Relaxed structures from a DFT study of B on Si's site next to a vacancy of N in Si3N4 (P63/m)

They can include metastable forms and reference structures, such as a clean host or a free molecule. Learned potentials proposed many of the starting structures, and made any amorphous part.

A periodic cell (BN95Si71), relaxed in r2SCAN:
167
Lattice="0 -13.173 0 11.4081 -6.5865 0 -3.8027 6.5865 11.6245" pbc="T T T"
N 8.626 -15.345 0.727
Si 5.384 -14.695 0.73
Si 10.035 -14.331 0.726
N 5.209 -12.969 0.741
N 1.39 -11.195 0.722
N 8.991 -11.216 0.73
Si -0.197 -10.495 0.709
N 0.016 -8.779 0.724
N 4.831 -8.768 0.721
Si 1.61 -8.1 0.734
Si 9.173 -8.11 0.739
Si 6.224 -7.744 0.734
N 1.402 -6.375 0.733
N 9.02 -6.381 0.72
N 5.174 -4.63 0.734
Si 3.589 -3.919 0.733
N 0.977 -2.156 0.747
N 3.789 -2.199 0.729
Si 2.403 -1.156 0.734
Si 7.411 -10.537 0.821
N 7.586 -8.806 0.814
N 10.404 -17.575 2.166
Si 7.814 -15.842 2.181
N 6.221 -15.153 2.182
N 2.393 -13.372 2.18
N 10.004 -13.384 2.182
Si 5.198 -12.032 2.207
Si 9.795 -11.661 2.187
Si 2.235 -11.642 2.175
N 3.835 -10.967 2.182
Si 4.065 -9.248 2.197
N 9.946 -8.58 2.211
N 2.469 -8.539 2.19
N 6.242 -6.795 2.18
Si 1.36 -5.422 2.186
Si 8.997 -5.416 2.172
Si 6.021 -5.075 2.187
N -0.03 -4.381 2.205
N 2.77 -4.413 2.183
N 7.608 -4.384 2.177
Si 0.154 -2.655 2.199
N 6.691 -11.123 2.318
N 8.624 -15.343 3.635
Si 5.372 -14.72 3.634
Si 10.038 -14.336 3.633
N 5.163 -13.006 3.632
N 8.878 -11.252 3.632
N 1.4 -11.189 3.63
B 7.415 -11.143 3.632
Si -0.193 -10.499 3.625
N 0.018 -8.781 3.628
N 4.95 -8.773 3.631
Si 1.61 -8.097 3.632
Si 9.019 -8.092 3.631
Si 6.427 -7.771 3.632
N 1.395 -6.374 3.637
N 9.043 -6.343 3.629
N 5.173 -4.625 3.636
Si 3.581 -3.927 3.64
N 3.779 -2.212 3.636
N 0.982 -2.146 3.632
Si 2.407 -1.152 3.633
N 6.691 -11.123 4.947
Si 5.199 -12.032 5.058
Si 2.236 -11.642 5.085
N 3.835 -10.967 5.079
Si 4.065 -9.248 5.065
N 2.469 -8.539 5.075
N -1.405 -6.797 5.083
N 6.242 -6.795 5.085
Si 1.361 -5.421 5.088
Si 8.996 -5.417 5.085
Si -1.612 -5.075 5.076
Si 6.02 -5.075 5.085
N -0.03 -4.381 5.062
N 2.77 -4.412 5.098
N 7.608 -4.383 5.091
Si 0.154 -2.655 5.066
Si 7.813 -2.669 5.088
N -1.462 -1.993 5.051
N 6.22 -1.981 5.087
N 2.394 -0.199 5.085
N -1.004 2.184 5.083
Si 7.412 -10.537 6.443
N 8.624 -15.344 6.543
N 5.21 -12.969 6.524
N 1.392 -11.195 6.537
N 8.992 -11.215 6.533
Si -0.196 -10.495 6.536
N 0.017 -8.778 6.53
N 4.833 -8.769 6.54
N 7.587 -8.806 6.451
Si 1.611 -8.099 6.53
Si 9.174 -8.11 6.524
Si -1.373 -7.745 6.539
Si 6.226 -7.744 6.531
N 1.404 -6.374 6.542
N 9.017 -6.381 6.536
N 5.171 -4.631 6.539
N 0.977 -2.156 6.518
N 3.787 -2.199 6.547
Si 5.382 -1.523 6.538
Si 2.403 -1.156 6.532
Si 3.587 -3.919 6.552
N 6.596 -11 7.93
Si 5.191 -12.018 7.973
N 3.807 -10.98 7.991
Si 4.015 -9.264 7.989
N 2.435 -8.549 7.991
N -1.404 -6.798 7.994
N 6.204 -6.799 7.988
Si 1.382 -5.429 8.001
Si -1.588 -5.074 7.986
Si 6.012 -5.073 7.994
N 0 -4.391 7.985
N 2.784 -4.408 8.017
N 7.604 -4.392 7.995
Si 0.194 -2.672 7.982
Si 7.81 -2.674 7.995
N -1.397 -1.977 7.98
N 6.219 -1.977 7.993
N 2.387 -0.211 7.99
Si -2.418 1.156 7.99
Si 2.216 1.516 7.994
N -1.013 2.177 7.988
Si 7.396 -10.504 9.404
N 0 -8.783 9.443
N 4.82 -8.766 9.445
N 7.604 -8.786 9.419
Si 1.593 -8.103 9.446
Si -1.385 -7.746 9.448
Si 6.223 -7.747 9.442
N -2.427 -4.622 9.434
N 1.008 -2.175 9.436
Si -2.214 -1.518 9.441
Si 5.387 -1.519 9.447
Si 2.413 -1.159 9.445
N -2.392 0.207 9.445
N 5.22 0.208 9.433
N 1.378 1.965 9.448
Si -0.207 2.672 9.446
N 1.414 -6.377 9.457
N 5.174 -4.627 9.452
Si 3.59 -3.917 9.485
N 3.796 -2.198 9.472
N -2.796 4.414 9.454
Si 5.191 -12.017 10.889
N 3.805 -10.979 10.899
N 6.595 -10.995 10.875
Si 4.011 -9.262 10.9
N 2.423 -8.56 10.902
N -1.416 -6.797 10.901
N 6.204 -6.799 10.896
Si 1.386 -5.431 10.916
Si -1.591 -5.07 10.891
Si 6.017 -5.075 10.901
N 0.001 -4.394 10.894
N 7.605 -4.39 10.905
Si 0.209 -2.678 10.896
Si 7.798 -2.671 10.908
N -1.372 -1.964 10.896
N 6.206 -1.979 10.907
N 2.4 -0.213 10.9
Si -2.422 1.156 10.9
Si 2.213 1.514 10.904
N -1.019 2.176 10.899
N 2.791 -4.413 10.959
